Relaxed structures: P63/mmc Ru(0001) on P42/nmc HfO2(101)

7 cells of Ru(0001) on 2 of HfO2(101), with [1-540] along [010]; the film is strained by +1.3% and −0.2% in the plane and −0.1% along its normal. The learned potential PET-MAD placed the film on the substrate, for up to three pairs of terminations. DFT then relaxed up to 6 Å on each side of the interface, with the rest of the substrate held and the rest of the film rigid, and the same atoms of each slab alone.

The interface (Hf28O56Ru42), relaxed in r2SCAN+rVV10:
126
Lattice="-7.1284 0 0 -3.5642 -6.265 0 0 0 44.8" pbc="T T F"
O -5.362 -0.582 6.526
O -1.798 -0.582 6.526
O -7.128 -4.027 6.729
O -3.564 -4.027 6.729
Hf -8.917 -4.963 7.36
Hf -5.352 -4.963 7.36
Hf -7.116 -1.741 7.457
Hf -3.552 -1.741 7.457
O -5.343 -2.621 8.041
O -1.778 -2.621 8.041
O -7.134 -6.151 8.286
O -3.57 -6.151 8.286
O -8.915 -4.756 9.428
O -5.35 -4.756 9.428
O -7.126 -2.003 9.69
O -3.562 -2.003 9.69
Hf -7.127 -5.988 10.33
Hf -3.563 -5.988 10.33
Hf -5.347 -2.885 10.286
Hf -1.783 -2.885 10.286
O -5.346 -0.586 10.913
O -1.782 -0.586 10.913
O -7.128 -4.116 11.18
O -3.564 -4.116 11.18
O -5.346 -2.7 12.37
O -1.782 -2.7 12.37
O -7.129 -6.243 12.654
O -3.564 -6.243 12.654
Hf -7.128 -3.965 13.245
Hf -3.564 -3.965 13.245
Hf -5.346 -0.832 13.245
Hf -1.782 -0.832 13.245
O -8.911 -4.819 13.836
O -5.346 -4.819 13.836
O -7.128 -2.097 14.12
O -3.564 -2.097 14.12
O -5.346 -0.672 15.301
O -1.782 -0.672 15.301
O -7.128 -4.215 15.585
O -3.564 -4.215 15.585
Hf -8.911 -5.069 16.176
Hf -5.346 -5.069 16.176
Hf -7.129 -1.937 16.176
Hf -3.564 -1.937 16.176
O -5.346 -2.791 16.767
O -1.782 -2.791 16.767
O -7.128 -0.069 17.051
O -3.564 -0.069 17.051
O -8.911 -4.909 18.233
O -5.346 -4.909 18.233
O -7.128 -2.188 18.517
O -3.564 -2.188 18.517
Hf -7.128 -6.174 19.107
Hf -3.564 -6.174 19.107
Hf -5.346 -3.042 19.107
Hf -1.782 -3.042 19.107
O -5.346 -0.763 19.698
O -1.782 -0.763 19.698
O -7.128 -4.306 19.982
O -3.564 -4.306 19.982
O -5.367 -2.873 21.16
O -1.75 -2.876 21.175
O -7.149 -0.193 21.449
O -3.544 -0.153 21.459
Hf -3.567 -4.167 22.018
Hf -1.789 -1.021 22.038
Hf -7.141 -4.173 22.056
Hf -5.336 -0.991 22.075
O -8.941 -5.048 22.523
O -5.326 -4.977 22.692
O -3.579 -2.307 22.881
O -7.092 -2.285 22.962
O -1.865 -0.862 24.092
O -5.183 -0.821 24.162
O -7.204 -4.547 24.37
O -3.531 -4.356 24.448
Hf -3.591 -2.133 24.916
Hf -5.35 -5.237 24.997
Hf -7.166 -2.132 24.97
Hf -8.957 -5.253 25.189
O -5.445 -3.08 25.519
O -1.779 -2.933 25.617
O -7.099 -0.271 25.745
O -3.411 -0.371 26.081
Ru -6.101 -3.338 27.738
Ru -5.716 -5.999 27.82
Ru -1.616 -2.528 27.788
Ru -6.717 -0.586 27.803
Ru -8.248 -5.126 27.878
Ru -3.637 -4.241 27.861
Ru -4.095 -1.505 27.867
Ru -7.176 -2.15 29.817
Ru -4.138 -5.716 29.865
Ru -6.658 -4.811 29.879
Ru -9.212 -3.944 29.867
Ru -4.639 -3.034 29.867
Ru -2.59 -1.268 29.888
Ru -5.151 -0.352 29.899
Ru -5.654 -6.03 31.982
Ru -8.196 -5.131 31.995
Ru -3.62 -4.236 31.983
Ru -6.167 -3.324 31.981
Ru -1.564 -2.447 31.983
Ru -4.12 -1.551 31.985
Ru -6.679 -0.668 31.987
Ru -4.117 -5.727 34.127
Ru -6.663 -4.832 34.127
Ru -9.209 -3.937 34.127
Ru -4.626 -3.042 34.127
Ru -7.172 -2.147 34.127
Ru -2.589 -1.252 34.127
Ru -5.135 -0.357 34.127
Ru -5.648 -6.026 36.273
Ru -8.194 -5.131 36.273
Ru -3.611 -4.236 36.273
Ru -6.157 -3.341 36.273
Ru -1.574 -2.446 36.273
Ru -4.12 -1.551 36.273
Ru -6.666 -0.656 36.273
Ru -4.114 -5.723 38.32
Ru -6.66 -4.827 38.32
Ru -9.205 -3.932 38.32
Ru -4.623 -3.038 38.32
Ru -7.169 -2.143 38.32
Ru -2.586 -1.248 38.32
Ru -5.132 -0.352 38.32

The strained slab of P63/mmc Ru(0001) alone (Ru42), relaxed in r2SCAN+rVV10:
42
Lattice="-7.1284 0 0 -3.5642 -6.265 0 0 0 24" pbc="T T F"
Ru -5.612 -6.019 6.763
Ru -8.157 -5.125 6.763
Ru -3.575 -4.229 6.763
Ru -6.121 -3.334 6.763
Ru -1.538 -2.439 6.763
Ru -4.084 -1.544 6.763
Ru -6.63 -0.649 6.763
Ru -4.079 -5.715 8.794
Ru -6.625 -4.82 8.794
Ru -9.17 -3.925 8.794
Ru -4.588 -3.03 8.794
Ru -7.134 -2.135 8.794
Ru -2.551 -1.24 8.794
Ru -5.097 -0.345 8.794
Ru -5.609 -6.015 10.915
Ru -8.155 -5.12 10.915
Ru -3.572 -4.225 10.915
Ru -6.118 -3.33 10.915
Ru -1.536 -2.435 10.915
Ru -4.082 -1.54 10.915
Ru -6.627 -0.645 10.915
Ru -4.076 -5.714 13.055
Ru -6.622 -4.819 13.055
Ru -9.168 -3.924 13.055
Ru -4.585 -3.029 13.055
Ru -7.131 -2.134 13.055
Ru -2.548 -1.239 13.055
Ru -5.094 -0.344 13.055
Ru -5.607 -6.013 15.201
Ru -8.153 -5.118 15.201
Ru -3.57 -4.223 15.201
Ru -6.116 -3.328 15.201
Ru -1.534 -2.433 15.201
Ru -4.079 -1.538 15.201
Ru -6.625 -0.643 15.201
Ru -4.073 -5.71 17.248
Ru -6.619 -4.815 17.248
Ru -9.165 -3.92 17.248
Ru -4.582 -3.025 17.248
Ru -7.128 -2.13 17.248
Ru -2.545 -1.235 17.248
Ru -5.091 -0.34 17.248
